Relaxed point defects in CaSnTi2O6 (Pmc21)

Each is one defect in a periodic cell, named by the atoms that it adds and removes. Nearby atoms may have rearranged, and its site needn't be the most stable one. Unless it was free, the lattice is the bulk crystal's, which may come from another functional.

Ti in place of one Sn atom (Ca8O48Sn7Ti17, charge +3, atomic moments summing to 0.8 μB), loosely relaxed in r2SCAN:
80
Lattice="-7.7042 5.5155 -5.6218 -7.7042 5.5155 5.6218 7.7042 5.5155 -5.6218" pbc="T T T"
O -2.017 11.25 -9.51
Ti -1.867 9.647 -8.571
Ti 1.85 9.637 -8.611
O -3.855 9.583 -8.262
O 0.025 9.981 -8.258
O 1.686 8.023 -7.121
O -1.596 8.129 -7.135
O -5.667 10.847 -6.707
O -2.042 10.847 -6.708
Sn -3.854 9.77 -5.997
Ca 0.018 9.633 -5.9
Ti -5.853 6.886 -5.815
Ti -1.852 6.886 -5.815
Ti -5.854 12.459 -5.8
Ti 1.92 6.891 -5.688
O -7.747 6.475 -5.574
O 0.038 6.474 -5.574
O -3.855 6.986 -5.475
O -7.721 12.038 -5.484
O -3.855 12.604 -5.38
O 3.849 7.089 -5.328
O -9.28 8.425 -4.342
O -6.168 8.439 -4.34
O -1.541 8.439 -4.34
O 1.571 8.425 -4.342
O -6.133 13.916 -4.322
O -9.296 13.973 -4.319
O -5.679 5.663 -4.017
O -2.03 5.663 -4.017
O 2.012 5.735 -3.888
O -5.541 11.274 -3.774
O -2.167 11.274 -3.775
Sn -3.854 6.744 -3.271
Sn -3.854 12.443 -3.293
Sn 3.85 6.734 -3.105
Ca -7.719 6.869 -3.097
Ca 0.012 6.869 -3.097
Ca -7.707 12.466 -3.068
Ti -1.853 4.122 -2.989
Ti -5.921 9.595 -2.961
Ti -1.786 9.595 -2.961
Ti -9.625 9.681 -3.013
Ti 1.864 4.132 -2.949
O -3.855 3.752 -2.713
O -11.558 9.478 -2.674
O -7.712 10.098 -2.719
O 0.003 10.098 -2.719
O -0.03 4.466 -2.636
O -3.854 9.265 -2.586
O -6.188 8.132 -1.556
O -1.519 8.131 -1.557
O -1.691 2.509 -1.499
O 1.591 2.614 -1.513
O -9.279 8.136 -1.524
O 1.57 8.136 -1.524
O -5.553 5.374 -1.199
O -2.156 5.375 -1.199
O -13.345 10.866 -1.241
O -9.773 10.866 -1.241
O -5.37 10.608 -0.91
O -2.339 10.609 -0.91
Ti -3.854 9.531 -0.787
Sn -3.854 4.123 -0.425
Sn -11.559 9.818 -0.428
Ca -0.022 4.117 -0.278
Ca -7.718 9.63 -0.265
Ca 0.009 9.63 -0.265
Ti -9.557 6.943 -0.178
Ti -5.858 6.922 -0.185
Ti -1.848 6.922 -0.185
Ti -1.922 1.375 -0.066
O -3.854 7.675 -0.002
O -7.692 6.523 0.137
O -9.28 8.4 1.301
O -6.117 8.457 1.303
O -5.52 5.722 1.549
O -2.189 5.722 1.549
Sn -3.854 6.923 2.406
Ti -5.787 4.166 2.608
Ca -7.705 6.951 2.555
